Relaxed structures: RbIrPoO6

One point defect at a time was put into RbIrPoO6: Po interstitial; Li interstitial; Cu interstitial. The perfect cell has 27 atoms. In each cell the atoms and the lattice relaxed.

A neutral Po interstitial in RbIrPoO6 (P312), 27-atom cell, spin-polarized, relaxed in r2SCAN:
{"group": "R32", "cell": {"a": 9.56, "c": 17.362}, "sites": [["Ir", "9e", 0, 0.6644, 0.5], ["O", "18f", 0.0729, 0.8752, 0.1029], ["O", "18f", 0.0793, 0.8574, 0.4375], ["O", "18f", 0.0888, 0.853, 0.7658], ["Po", "3a", 0, 0, 0], ["Po", "3b", 0, 0, 0.5], ["Po", "6c", 0, 0, 0.1876], ["Rb", "9d", 0, 0.363, 0]]}

A neutral Po interstitial in RbIrPoO6 (P312), 27-atom cell, spin-polarized, relaxed in PBEsol:
{"group": "R32", "cell": {"a": 9.58, "c": 17.25}, "sites": [["Ir", "9e", 0, 0.6636, 0.5], ["O", "18f", 0.0742, 0.8748, 0.1048], ["O", "18f", 0.0768, 0.8536, 0.4364], ["O", "18f", 0.0911, 0.8514, 0.7652], ["Po", "3a", 0, 0, 0], ["Po", "3b", 0, 0, 0.5], ["Po", "6c", 0, 0, 0.1893], ["Rb", "9d", 0, 0.3619, 0]]}

A neutral Li interstitial in RbIrPoO6 (P312), 27-atom cell, spin-polarized, relaxed in r2SCAN:
{"group": "R32", "cell": {"a": 9.443, "c": 18.069}, "sites": [["Ir", "9e", 0, 0.6643, 0.5], ["Li", "3a", 0, 0, 0], ["O", "18f", 0.071, 0.8627, 0.1036], ["O", "18f", 0.0846, 0.8602, 0.7708], ["O", "18f", 0.0865, 0.8603, 0.4411], ["Po", "3b", 0, 0, 0.5], ["Po", "6c", 0, 0, 0.1724], ["Rb", "9d", 0, 0.3471, 0]]}

A neutral Li interstitial in RbIrPoO6 (P312), 27-atom cell, spin-polarized, relaxed in PBEsol:
{"group": "R32", "cell": {"a": 9.482, "c": 17.859}, "sites": [["Ir", "9e", 0, 0.6639, 0.5], ["Li", "3a", 0, 0, 0], ["O", "18f", 0.0728, 0.8623, 0.1038], ["O", "18f", 0.0857, 0.8581, 0.7699], ["O", "18f", 0.0868, 0.8583, 0.4405], ["Po", "3b", 0, 0, 0.5], ["Po", "6c", 0, 0, 0.1735], ["Rb", "9d", 0, 0.3462, 0]]}

A neutral Cu interstitial in RbIrPoO6 (P312), 27-atom cell, spin-polarized, relaxed in r2SCAN:
{"group": "R32", "cell": {"a": 9.461, "c": 17.78}, "sites": [["Cu", "3a", 0, 0, 0], ["Ir", "9e", 0, 0.664, 0.5], ["O", "18f", 0.0686, 0.8619, 0.1011], ["O", "18f", 0.0847, 0.8608, 0.7705], ["O", "18f", 0.0873, 0.8602, 0.4407], ["Po", "3b", 0, 0, 0.5], ["Po", "6c", 0, 0, 0.1718], ["Rb", "9d", 0, 0.3438, 0]]}

A neutral Cu interstitial in RbIrPoO6 (P312), 27-atom cell, spin-polarized, relaxed in PBEsol:
{"group": "R32", "cell": {"a": 9.5, "c": 17.518}, "sites": [["Cu", "3a", 0, 0, 0], ["Ir", "9e", 0, 0.6634, 0.5], ["O", "18f", 0.0716, 0.8622, 0.101], ["O", "18f", 0.0854, 0.8589, 0.7697], ["O", "18f", 0.0879, 0.8581, 0.44], ["Po", "3b", 0, 0, 0.5], ["Po", "6c", 0, 0, 0.1724], ["Rb", "9d", 0, 0.3431, 0]]}
